Relaxed structures: C2/c PrNbO4(110) on Pna21 ZnSiN2(100)

2 cells of PrNbO4(110) on 2 of ZnSiN2(100), with [001] along [001]; the film is strained by −0.4% and −4.0% in the plane and +2.4% along its normal. The learned potential PET-MAD placed the film on the substrate, for up to three pairs of terminations. DFT then relaxed up to 6 Å on each side of the interface, with the rest of the substrate held and the rest of the film rigid, and the same atoms of each slab alone.

The interface (56 N, 16 Nb, 64 O, 16 Pr, 28 Si and 28 Zn atoms), relaxed in r2SCAN+rVV10:
208
Lattice="5.0186 0 0 0 12.4886 0 0 0 51.2" pbc="T T F"
N 0.488 5.348 6.678
N 0.488 11.592 6.678
Zn 2.351 5.465 6.913
Zn 2.351 11.71 6.913
N 0.771 2.506 6.988
N 0.771 8.75 6.988
Si 2.385 2.41 7.237
Si 2.385 8.655 7.237
Zn 5.017 0.754 7.506
N 3.296 3.793 7.455
Si 0.037 3.984 7.53
Zn 5.017 6.998 7.506
N 3.296 10.037 7.455
Si 0.037 10.228 7.53
N 3.017 0.945 7.797
N 3.017 7.189 7.797
N 0.461 4.049 9.281
N 0.461 10.294 9.281
Si 2.495 0.766 9.498
Zn 2.489 3.928 9.481
Si 2.495 7.011 9.498
Zn 2.489 10.172 9.481
N 0.776 0.621 9.563
N 0.776 6.866 9.563
N 3.289 5.623 10.135
N 3.289 11.867 10.135
Si 0.016 5.458 10.209
Si 0.016 11.703 10.209
Zn 0.011 2.342 10.26
Zn 0.011 8.586 10.26
N 2.993 2.179 10.396
N 2.993 8.423 10.396
N 0.476 5.296 11.89
N 0.476 11.54 11.89
Zn 2.51 5.467 12.018
Zn 2.51 11.712 12.018
Si 2.506 2.341 12.074
Si 2.506 8.585 12.074
N 0.771 2.505 12.163
N 0.771 8.749 12.163
N 3.28 3.739 12.745
N 3.28 9.984 12.745
Si 5.015 3.903 12.834
Si 5.015 10.148 12.834
Zn 0 0.777 12.89
Zn 0 7.021 12.89
N 2.985 0.948 13.017
N 2.985 7.193 13.017
N 0.476 4.071 14.505
N 0.476 10.315 14.505
Zn 2.51 3.899 14.632
Zn 2.51 10.143 14.632
Si 2.506 0.781 14.688
Si 2.506 7.025 14.688
N 0.771 0.617 14.777
N 0.771 6.862 14.777
Si 5.015 5.463 15.448
N 3.28 5.627 15.36
Si 5.015 11.707 15.448
N 3.28 11.871 15.36
Zn 0 2.345 15.505
Zn 0 8.589 15.505
N 2.985 2.174 15.632
N 2.985 8.418 15.632
N 0.476 5.296 17.119
N 0.476 11.54 17.119
Zn 2.51 5.467 17.246
Zn 2.51 11.712 17.246
Si 2.506 2.341 17.303
Si 2.506 8.585 17.303
N 0.771 2.505 17.392
N 0.771 8.749 17.392
N 3.28 3.739 17.974
N 3.28 9.984 17.974
Zn 0 0.777 18.119
Si 5.015 3.903 18.063
Zn 0 7.021 18.119
Si 5.015 10.148 18.063
N 2.985 0.948 18.246
N 2.985 7.193 18.246
N 0.486 4.092 19.745
N 0.471 10.296 19.745
Si 2.522 0.764 19.915
Zn 2.526 3.95 19.867
Si 2.516 7.041 19.925
Zn 2.507 10.171 19.863
N 0.781 0.602 20.015
N 0.774 6.904 20.006
Zn 0.007 2.32 20.608
N 3.293 5.651 20.611
N 3.284 11.872 20.604
Si 0 5.521 20.658
Si 5.008 11.684 20.677
N 3.004 2.2 20.788
N 2.959 8.462 20.825
Zn 5.008 8.588 20.819
N 0.562 5.346 22.338
N 0.489 11.499 22.35
Si 2.643 2.282 22.493
Si 2.505 8.565 22.509
Zn 2.507 11.733 22.645
N 0.901 2.456 22.659
Zn 2.56 5.506 22.697
N 0.736 8.721 22.799
Si 0.029 3.861 22.869
N 3.429 3.71 23.101
Zn 0.014 0.724 23.174
N 3.202 9.976 23.223
Si 4.892 10.159 23.295
N 3.128 0.961 23.423
N 2.939 7.231 23.464
Zn 4.841 6.912 23.599
O 0.194 10.49 24.91
O 2.051 4.155 25.315
Pr 1.787 8.522 25.364
Pr 3.573 2.301 25.547
O 0.417 6.566 25.522
O 0.3 0.669 26.078
O 2.8 12.46 26.184
Nb 4.157 11.288 26.437
O 2.861 6.83 26.522
Nb 1.267 5.142 26.594
O 4.84 3.928 26.774
O 3.039 9.826 26.888
O 0.404 8.718 27.37
O 2.493 2.297 27.557
Nb 1.36 0.855 27.733
Nb 4.048 7.495 27.78
O 4.974 11.488 28.101
O 2.136 4.974 28.299
O 4.884 6.061 28.582
O 0.126 1.643 28.861
O 2.316 12.215 28.893
Pr 4.008 3.735 29.043
O 2.873 7.984 29.113
Pr 1.59 9.955 29.099
Pr 4.117 0.118 30.41
Pr 1.603 6.324 30.37
O 0.321 8.379 30.416
O 2.831 2.139 30.452
O 0.616 4.092 30.899
O 3.125 10.336 30.899
O 3.143 4.714 31.237
O 0.634 10.959 31.237
Nb 1.733 2.827 31.751
Nb 4.243 9.071 31.751
O 0.503 1.462 31.982
O 3.012 7.707 31.982
O 2.984 0.029 32.539
O 0.474 6.273 32.539
Nb 4.274 4.901 32.774
Nb 1.765 11.145 32.774
O 2.86 3.014 33.291
O 0.35 9.258 33.291
O 0.369 3.637 33.635
O 2.878 9.881 33.635
Pr 4.371 1.36 34.123
O 3.155 5.581 34.076
Pr 1.862 7.604 34.123
O 0.646 11.825 34.076
Pr 1.925 4.021 35.454
O 0.631 6.045 35.498
Pr 4.434 10.266 35.454
O 3.14 12.29 35.498
O 0.904 1.742 35.951
O 3.413 7.986 35.951
O 3.431 2.364 36.289
O 0.922 8.608 36.289
Nb 2.021 0.477 36.803
Nb 4.53 6.721 36.803
O 3.3 5.356 37.035
O 0.791 11.601 37.035
O 0.762 3.923 37.592
O 3.271 10.167 37.592
Nb 4.562 2.55 37.826
Nb 2.053 8.795 37.826
O 3.147 0.663 38.343
O 0.638 6.908 38.343
O 0.657 1.287 38.687
O 3.166 7.531 38.687
O 3.443 3.231 39.129
O 0.934 9.475 39.129
Pr 2.15 5.254 39.175
Pr 4.659 11.499 39.175
Pr 2.231 1.651 40.538
Pr 4.74 7.896 40.538
O 0.942 3.701 40.589
O 3.452 9.946 40.589
O 3.77 5.65 41.005
O 1.261 11.895 41.005
O 3.77 0.054 41.509
O 1.261 6.298 41.509
Nb 4.891 4.422 41.925
Nb 2.381 10.666 41.925
O 3.698 2.951 42.117
O 1.189 9.195 42.117
O 1.222 1.542 42.776
O 3.732 7.786 42.776
Nb 4.93 0.175 43.052
Nb 2.421 6.419 43.052
O 1.09 4.502 43.378
O 3.6 10.746 43.378
O 3.581 5.083 43.712
O 1.072 11.327 43.712
Pr 2.602 2.911 44.08
Pr 0.092 9.155 44.08
O 4.046 1.037 44.402
O 1.537 7.282 44.402

The strained slab of C2/c PrNbO4(110) alone (16 Nb, 64 O and 16 Pr atoms), relaxed in r2SCAN+rVV10:
96
Lattice="5.0186 0 0 0 12.4886 0 0 0 33.6" pbc="T T F"
O 2.32 4.319 7.227
O 4.829 10.563 7.227
Pr 3.75 2.446 7.616
Pr 1.24 8.691 7.616
O 2.791 0.274 7.939
O 0.281 6.519 7.939
O 0.272 0.801 8.25
O 2.781 7.045 8.249
Nb 1.45 5.177 8.59
Nb 3.959 11.422 8.59
O 0.142 3.801 8.861
O 2.651 10.045 8.861
O 2.64 2.414 9.561
O 0.131 8.658 9.561
Nb 1.471 0.911 9.712
Nb 3.98 7.156 9.712
O 2.596 5.281 10.147
O 0.087 11.525 10.147
O 0.086 5.928 10.627
O 2.595 12.172 10.627
O 0.372 1.655 11.009
O 2.881 7.9 11.009
Pr 4.141 3.697 11.102
Pr 1.632 9.941 11.102
Pr 4.205 0.092 12.401
Pr 1.696 6.336 12.401
O 2.924 2.109 12.469
O 0.415 8.353 12.47
O 0.705 4.079 12.914
O 3.214 10.324 12.914
O 3.232 4.701 13.252
O 0.723 10.946 13.252
Nb 1.822 2.814 13.766
Nb 4.331 9.059 13.766
O 0.592 1.449 13.997
O 3.101 7.694 13.997
O 3.072 0.016 14.555
O 0.563 6.26 14.555
Nb 4.363 4.888 14.789
Nb 1.854 11.132 14.789
O 2.948 3.001 15.306
O 0.439 9.245 15.306
O 0.457 3.624 15.65
O 2.967 9.868 15.65
Pr 4.46 1.347 16.138
O 3.244 5.568 16.091
Pr 1.95 7.592 16.138
O 0.734 11.812 16.091
Pr 2.013 4.009 17.469
O 0.719 6.032 17.513
Pr 4.522 10.253 17.469
O 3.228 12.277 17.513
O 0.992 1.729 17.966
O 3.502 7.974 17.966
O 3.52 2.351 18.304
O 1.01 8.596 18.304
Nb 2.109 0.464 18.818
Nb 4.619 6.708 18.818
O 3.389 5.344 19.05
O 0.879 11.588 19.05
O 0.851 3.91 19.607
O 3.36 10.154 19.607
Nb 4.651 2.538 19.841
Nb 2.142 8.782 19.841
O 3.236 0.651 20.358
O 0.727 6.895 20.358
O 0.745 1.274 20.702
O 3.255 7.518 20.702
O 3.531 3.218 21.144
O 1.022 9.462 21.144
Pr 2.238 5.242 21.191
Pr 4.748 11.486 21.191
Pr 2.319 1.638 22.553
O 1.031 3.689 22.604
Pr 4.829 7.883 22.553
O 3.54 9.933 22.604
O 3.858 5.638 23.02
O 1.349 11.882 23.02
O 3.858 0.041 23.524
O 1.349 6.285 23.524
Nb 4.979 4.409 23.94
Nb 2.47 10.654 23.94
O 3.787 2.938 24.132
O 1.277 9.182 24.132
O 1.311 1.529 24.791
O 3.82 7.773 24.791
Nb 0 0.162 25.067
Nb 2.509 6.406 25.067
O 1.179 4.489 25.393
O 3.688 10.734 25.393
O 3.669 5.07 25.727
O 1.16 11.315 25.727
Pr 2.69 2.898 26.095
Pr 0.181 9.143 26.095
O 4.135 1.024 26.417
O 1.626 7.269 26.417
